Relaxed structures from a DFT study of SiH3SiH2 adsorbed on Ir(111) precovered with 3.1 acac per nm²

They can include metastable forms and reference structures, such as a clean host or a free molecule. Learned potentials proposed many of the starting structures, and made any amorphous part.

A slab (C25H35Ir150O10), relaxed in rev-vdW-DF2 with the first 100 atoms held:
220
Lattice="13.643 0 0 -6.8215 11.8152 0 0 0 30" pbc="T T F"
Ir 1.364 0.788 6
Ir 4.093 0.788 6
Ir 6.821 0.788 6
Ir 9.55 0.788 6
Ir 12.279 0.788 6
Ir 0 3.151 6
Ir 2.729 3.151 6
Ir 5.457 3.151 6
Ir 8.186 3.151 6
Ir 10.914 3.151 6
Ir -1.364 5.514 6
Ir 1.364 5.514 6
Ir 4.093 5.514 6
Ir 6.822 5.514 6
Ir 9.55 5.514 6
Ir -2.729 7.877 6
Ir 0 7.877 6
Ir 2.729 7.877 6
Ir 5.457 7.877 6
Ir 8.186 7.877 6
Ir -4.093 10.24 6
Ir -1.364 10.24 6
Ir 1.364 10.24 6
Ir 4.093 10.24 6
Ir 6.822 10.24 6
Ir 0 0 8.228
Ir 2.729 0 8.228
Ir 5.457 0 8.228
Ir 8.186 0 8.228
Ir 10.914 0 8.228
Ir -1.364 2.363 8.228
Ir 1.364 2.363 8.228
Ir 4.093 2.363 8.228
Ir 6.822 2.363 8.228
Ir 9.55 2.363 8.228
Ir -2.729 4.726 8.228
Ir 0 4.726 8.228
Ir 2.729 4.726 8.228
Ir 5.457 4.726 8.228
Ir 8.186 4.726 8.228
Ir -4.093 7.089 8.228
Ir -1.364 7.089 8.228
Ir 1.364 7.089 8.228
Ir 4.093 7.089 8.228
Ir 6.821 7.089 8.228
Ir -5.457 9.452 8.228
Ir -2.729 9.452 8.228
Ir 0 9.452 8.228
Ir 2.729 9.452 8.228
Ir 5.457 9.452 8.228
Ir 0 1.575 10.456
Ir 2.729 1.575 10.456
Ir 5.457 1.575 10.456
Ir 8.186 1.575 10.456
Ir 10.914 1.575 10.456
Ir -1.364 3.938 10.456
Ir 1.364 3.938 10.456
Ir 4.093 3.938 10.456
Ir 6.822 3.938 10.456
Ir 9.55 3.938 10.456
Ir -2.729 6.301 10.456
Ir 0 6.301 10.456
Ir 2.729 6.301 10.456
Ir 5.457 6.301 10.456
Ir 8.186 6.301 10.456
Ir -4.093 8.665 10.456
Ir -1.364 8.665 10.456
Ir 1.364 8.665 10.456
Ir 4.093 8.665 10.456
Ir 6.821 8.665 10.456
Ir -5.457 11.027 10.456
Ir -2.729 11.027 10.456
Ir 0 11.027 10.456
Ir 2.729 11.027 10.456
Ir 5.457 11.027 10.456
Ir 1.364 0.788 12.684
Ir 4.093 0.788 12.684
Ir 6.821 0.788 12.684
Ir 9.55 0.788 12.684
Ir 12.279 0.788 12.684
Ir 0 3.151 12.684
Ir 2.729 3.151 12.684
Ir 5.457 3.151 12.684
Ir 8.186 3.151 12.684
Ir 10.914 3.151 12.684
Ir -1.364 5.514 12.684
Ir 1.364 5.514 12.684
Ir 4.093 5.514 12.684
Ir 6.822 5.514 12.684
Ir 9.55 5.514 12.684
Ir -2.729 7.877 12.684
Ir 0 7.877 12.684
Ir 2.729 7.877 12.684
Ir 5.457 7.877 12.684
Ir 8.186 7.877 12.684
Ir -4.093 10.24 12.684
Ir -1.364 10.24 12.684
Ir 1.364 10.24 12.684
Ir 4.093 10.24 12.684
Ir 6.822 10.24 12.684
Ir 2.713 0.006 14.922
Ir 5.462 0.034 14.93
Ir 8.201 0.012 14.909
Ir 10.926 0.013 14.913
Ir 13.637 0.006 14.894
Ir 9.561 2.349 14.925
Ir 1.361 2.398 14.942
Ir 4.068 2.358 14.927
Ir 6.82 2.37 14.945
Ir 12.269 2.363 14.915
Ir -2.72 4.721 14.938
Ir -0.017 4.72 14.94
Ir 2.713 4.748 14.933
Ir 5.447 4.724 14.885
Ir 8.179 4.722 14.892
Ir -4.083 7.089 14.907
Ir -1.372 7.098 14.919
Ir 1.358 7.093 14.899
Ir 4.084 7.088 14.894
Ir 6.808 7.086 14.878
Ir 0.002 9.447 14.898
Ir -5.452 9.456 14.898
Ir -2.727 9.45 14.906
Ir 2.722 9.454 14.906
Ir 5.459 9.474 14.9
Ir 8.178 6.32 17.027
Ir 6.81 8.624 17.048
Ir 8.182 1.529 17.12
Ir 0.01 1.553 17.077
Ir 2.711 1.555 17.122
Ir -1.387 3.899 17.135
Ir 4.086 3.942 17.077
Ir 9.509 3.929 17.102
Ir 1.356 3.98 17.137
Ir 6.855 3.981 17.062
Ir -2.726 6.298 17.117
Ir -0.005 6.317 17.083
Ir 2.79 6.351 17.078
Ir -4.083 8.644 17.15
Ir -1.333 8.69 17.094
Ir 4.135 8.69 17.057
Ir -5.433 10.947 17.071
Ir -2.705 11.047 17.054
Ir 0.036 10.999 17.062
Ir 2.754 11.005 17.095
Ir 5.442 1.572 17.157
Ir 5.471 6.282 17.186
Ir 1.381 8.648 17.232
Ir 5.493 11.04 17.211
Ir 10.893 1.581 17.266
O 6.792 4.565 19.03
O -5.912 10.711 19.043
C 0.067 1.062 19.098
O -1.664 3.514 19.128
C 4.425 4.236 19.116
C 5.593 5.26 19.114
C 0.312 6.547 19.135
O 2.679 6.805 19.058
C 6.504 11.379 19.125
O 2.455 1.512 19.243
O 8.023 1.72 19.208
C 10.906 2.645 19.212
C 9.598 3.508 19.158
C 1.514 7.536 19.151
O -1.523 8.958 19.236
O 5.277 1.953 19.277
O 1.175 4.268 19.261
O -2.898 6.361 19.255
C -3.9 8.55 19.296
C -2.688 9.377 19.538
H -0.64 1.753 19.56
H 3.55 4.693 19.602
H -0.552 7.014 19.626
H 9.796 4.43 19.721
C 1.361 1.268 19.798
C 8.515 2.733 19.771
C 4.789 2.974 19.814
C 0.623 5.26 19.801
C -3.667 7.19 19.806
H -4.781 9.017 19.753
H 6.4 7.011 20.082
H 5.688 9.656 20.078
C 5.591 6.283 20.237
H 2.426 9.197 20.175
C 5.655 10.747 20.22
H 4.606 11.061 20.17
H -2.013 11.324 20.163
H 4.632 6.818 20.258
C 1.561 8.529 20.3
H 0.642 9.128 20.339
H -3.793 11.051 20.297
C -2.802 10.598 20.404
C 10.953 1.855 20.526
H 10.101 1.167 20.612
H 11.858 1.269 20.67
H 8.357 6.318 20.849
C 9.331 6.777 21.097
C 8.078 3.005 21.183
H 7.588 3.988 21.208
H -0.859 4.924 21.244
C 0.229 5.114 21.241
H 5.744 5.786 21.217
H 6.051 10.974 21.23
C 1.348 1.191 21.299
C 4.578 2.932 21.302
H 1.681 7.983 21.257
H 10.913 2.583 21.358
H 7.381 2.228 21.518
H 3.547 3.245 21.527
H -2.678 10.275 21.458
H 1.024 0.183 21.603
H 9.943 6.018 21.604
H 2.336 1.394 21.724
H 0.606 1.899 21.699
H 4.777 1.932 21.706
H 0.74 4.263 21.71
H 5.24 3.667 21.787
H 0.415 6.04 21.803
H 9.142 7.633 21.758
H 8.943 3.047 21.859
